Relaxed point defects in Mg2GaPN4 (Pmn21)

Each is one defect in a periodic cell, named by the atoms that it adds and removes. Nearby atoms may have rearranged, and its site needn't be the most stable one. Unless it was free, the lattice is the bulk crystal's, which may come from another functional.

One interstitial He atom (Ga8HeMg16N32P8), relaxed in r2SCAN with the lattice free:
65
Lattice="-6.1552 -5.648 -5.0853 6.1552 -5.6383 5.0747 -6.1552 -5.6383 5.0747" pbc="T T T"
Mg -4.603 -6.62 -2.53
N -4.446 -4.603 -2.076
N -3.075 -7.858 -1.96
N -6.149 -7.606 -1.687
Mg -10.785 -10.339 0.008
Mg -7.676 -10.339 0.008
Mg -4.624 -10.337 0.011
Mg -1.526 -10.337 0.011
Ga -3.075 -7.655 -0.019
P -6.146 -7.556 -0.045
Mg -4.628 -4.697 0.013
Mg -1.523 -4.697 0.013
N -4.779 -6.72 0.461
N -1.372 -6.72 0.461
N -6.149 -9.09 0.571
N -0.002 -9.09 0.571
N 0 -3.445 0.582
N -9.231 -9.363 0.857
N -3.075 -9.355 0.859
N -3.075 -3.72 0.861
Mg -7.703 -12.259 2.545
Mg -4.603 -12.268 2.543
Mg -1.548 -12.268 2.543
P -9.231 -9.406 2.502
P -3.075 -9.407 2.499
Ga -6.152 -9.303 2.51
Ga 0.001 -9.303 2.51
Mg -4.597 -6.624 2.549
Mg -1.554 -6.624 2.549
P -3.075 -3.77 2.501
Ga 0.006 -3.656 2.523
Mg 1.527 -6.631 2.573
N -7.86 -10.241 2.999
N -4.444 -10.245 2.997
N -1.707 -10.245 2.997
N -4.445 -4.601 3.005
N -1.706 -4.601 3.005
N 1.708 -4.583 3.016
N -3.075 -13.52 3.098
N -3.075 -7.875 3.116
N 3.08 -7.877 3.119
N -6.157 -13.244 3.388
N -6.139 -7.611 3.403
N -0.012 -7.611 3.403
Ga -3.075 -13.318 5.031
P -6.16 -13.195 5.03
P -6.15 -7.552 5.044
P -0.001 -7.552 5.044
Mg -4.634 -10.325 5.08
Mg -1.516 -10.325 5.08
Ga 3.08 -7.661 5.056
Ga -3.075 -7.649 5.057
N -4.8 -12.367 5.531
N -1.35 -12.367 5.531
N -4.786 -6.711 5.544
N -1.365 -6.711 5.544
N 1.372 -6.716 5.536
N 4.788 -6.716 5.536
N 0.004 -9.083 5.657
N -3.075 -9.337 5.943
He -3.075 -11.542 6.662
Mg -1.523 -12.269 7.648
P -3.075 -9.375 7.592
Ga -0.001 -9.295 7.598
N -1.704 -10.221 8.091
